Relaxed crystal structures

Na2HfWO6 (R-3), relaxed in HSE06:
{"group": "R-3", "cell": {"a": 5.517, "c": 13.649}, "sites": [["Na", "6c", 0, 0, 0.251], ["Hf", "3a", 0, 0, 0], ["W", "3b", 0, 0, 0.5], ["O", "18f", 0.015, 0.4429, 0.2469]]}

Na2SnTeO6 (R-3), relaxed in HSE06:
{"group": "R-3", "cell": {"a": 5.457, "c": 13.373}, "sites": [["Na", "6c", 0, 0, 0.2529], ["Sn", "3a", 0, 0, 0], ["Te", "3b", 0, 0, 0.5], ["O", "18f", 0.0144, 0.4264, 0.2481]]}

CdZnGe2O6 (R3), relaxed in HSE06:
{"group": "R3", "cell": {"a": 5.044, "c": 14.484}, "sites": [["Zn", "3a", 0, 0, 0.367], ["Cd", "3a", 0, 0, 0.6261], ["Ge", "3a", 0, 0, 0.1534], ["Ge", "3a", 0, 0, 0.8357], ["O", "9b", 0.3211, 0.0559, 0.2339], ["O", "9b", 0.6774, 0.9755, 0.7549]]}

In2GaAlO6 (P-6m2), relaxed in HSE06:
{"group": "P-6m2", "cell": {"a": 3.285, "c": 11.937}, "sites": [["In", "2g", 0, 0, 0.2543], ["Ga", "1c", "1/3", "2/3", 0], ["Al", "1f", "2/3", "1/3", 0.5], ["O", "1a", 0, 0, 0], ["O", "1b", 0, 0, 0.5], ["O", "2h", "1/3", "2/3", 0.1651], ["O", "2i", "2/3", "1/3", 0.3434]]}

ZnIn2GeO6 (R3), relaxed in HSE06:
{"group": "R3", "cell": {"a": 5.258, "c": 13.894}, "sites": [["In", "3a", 0, 0, 0.357], ["In", "3a", 0, 0, 0.6344], ["Zn", "3a", 0, 0, 0.1375], ["Ge", "3a", 0, 0, 0.8474], ["O", "9b", 0.3383, 0.0437, 0.2482], ["O", "9b", 0.7178, 1.0033, 0.7573]]}

MgIn2GeO6 (R3), relaxed in r2SCAN:
{"group": "R3", "cell": {"a": 5.241, "c": 13.982}, "sites": [["In", "3a", 0, 0, 0.357], ["In", "3a", 0, 0, 0.6319], ["Mg", "3a", 0, 0, 0.1435], ["Ge", "3a", 0, 0, 0.8427], ["O", "9b", 0.3334, 0.0422, 0.243], ["O", "9b", 0.7127, -0.0033, 0.7534]]}
